Relaxed structures: Im-3m Li(100) on P4/nmm ZrS(001)

5 cells of Li(100) on 5 of ZrS(001), with [021] along [120]; the film is strained by +3.4% and +3.4% in the plane and −4.5% along its normal. The learned potential PET-MAD placed the film on the substrate, for up to three pairs of terminations. DFT then relaxed up to 6 Å on each side of the interface, with the rest of the substrate held and the rest of the film rigid, and the same atoms of each slab alone.

The interface (Li35S30Zr30), relaxed in r2SCAN+rVV10:
95
Lattice="3.592 7.1841 0 -7.1841 3.592 0 0 0 40.32" pbc="T T F"
S -5.395 3.582 7.193
S -1.803 3.582 7.193
S 1.79 3.582 7.193
S -1.803 7.174 7.193
S 1.79 7.174 7.193
Zr -0.006 1.785 7.917
Zr -3.598 5.377 7.917
Zr -0.006 5.377 7.917
Zr -3.598 8.969 7.917
Zr -0.006 8.969 7.917
Zr -5.389 3.581 9.86
Zr -1.797 3.581 9.86
Zr -5.389 7.173 9.86
Zr -1.797 7.173 9.86
Zr 1.796 7.173 9.86
S 0.001 1.786 10.571
S -3.592 5.378 10.571
S 0 5.378 10.571
S -3.591 8.97 10.571
S 0 8.97 10.571
S -5.388 3.592 12.889
S -1.796 3.592 12.889
S 1.796 3.592 12.889
S -1.796 7.184 12.889
S 1.796 7.184 12.889
Zr -3.592 1.796 13.511
Zr 0 1.796 13.511
Zr -3.592 5.388 13.511
Zr 0 5.388 13.511
Zr -3.592 8.98 13.511
Zr -5.388 3.592 15.579
Zr -1.796 3.592 15.579
Zr 1.796 3.592 15.579
Zr -1.796 7.184 15.579
Zr 1.796 7.184 15.579
S -3.592 1.796 16.201
S 0 1.796 16.201
S -3.592 5.388 16.201
S 0 5.388 16.201
S -3.592 8.98 16.201
S -5.371 3.593 18.439
S -1.809 3.597 18.439
S 1.8 3.61 18.44
S -1.794 7.187 18.387
S 1.796 7.172 18.439
Zr 0.002 1.798 18.904
Zr -3.579 5.413 19.021
Zr -0.02 5.403 19.02
Zr -3.568 8.971 19.021
Zr -0.01 8.961 19.02
Zr -5.346 3.616 21.064
Zr -1.838 3.576 21.062
Zr 1.778 3.638 21.064
Zr 1.817 7.147 21.062
Zr -1.796 7.188 21.058
S 0 1.8 21.506
S -0.035 5.38 21.849
S -3.603 5.428 21.852
S 0.013 8.948 21.85
S -3.555 8.997 21.852
Li -1.859 5.259 23.5
Li 0.132 7.124 23.497
Li -3.723 7.257 23.504
Li -1.726 9.114 23.501
Li 0.008 1.834 23.715
Li -2.634 2.358 24.339
Li 0.571 4.457 24.349
Li -4.545 4.833 24.337
Li 3.046 6.368 24.329
Li -1.784 7.186 25.511
Li -5.122 2.721 26.396
Li -2.046 4.473 26.394
Li 0.934 6.941 26.394
Li -4.498 7.457 26.396
Li 0.015 1.809 26.478
Li -2.503 2.167 28.254
Li 0.371 4.322 28.254
Li -4.658 5.041 28.254
Li -1.785 7.196 28.254
Li -3.94 10.07 28.254
Li 0.009 1.81 29.871
Li -5.02 2.528 29.871
Li -2.146 4.683 29.871
Li 0.728 6.838 29.871
Li -4.301 7.557 29.871
Li -2.506 2.174 31.45
Li 0.368 4.33 31.45
Li -4.661 5.048 31.45
Li 3.241 6.485 31.45
Li -1.787 7.203 31.45
Li 0.005 1.816 33.207
Li -5.024 2.534 33.207
Li -2.151 4.69 33.207
Li 0.723 6.845 33.207
Li -4.306 7.563 33.207

The strained slab of Im-3m Li(100) alone (Li35), relaxed in r2SCAN+rVV10:
35
Lattice="3.592 7.1841 0 -7.1841 3.592 0 0 0 23.04" pbc="T T F"
Li 0.003 1.808 6.566
Li -5.026 2.526 6.566
Li -2.152 4.682 6.566
Li 0.722 6.837 6.566
Li -4.307 7.555 6.566
Li -2.508 2.166 8.324
Li 0.366 4.321 8.324
Li -4.663 5.039 8.324
Li -1.789 7.195 8.324
Li -3.945 10.068 8.324
Li 0.008 1.802 9.903
Li -5.021 2.52 9.903
Li -2.147 4.676 9.903
Li 0.727 6.831 9.903
Li -4.302 7.549 9.903
Li -2.505 2.159 11.522
Li 0.369 4.314 11.522
Li -4.66 5.033 11.522
Li -1.786 7.188 11.522
Li -3.942 10.062 11.522
Li 0.008 1.802 13.138
Li -5.021 2.52 13.138
Li -2.148 4.675 13.138
Li 0.726 6.831 13.138
Li -4.303 7.549 13.138
Li -2.508 2.166 14.717
Li 0.366 4.322 14.717
Li -4.663 5.04 14.717
Li -1.789 7.195 14.717
Li -3.944 10.069 14.717
Li 0.003 1.808 16.474
Li -5.026 2.526 16.474
Li -2.152 4.682 16.474
Li 0.721 6.837 16.474
Li -4.308 7.555 16.474
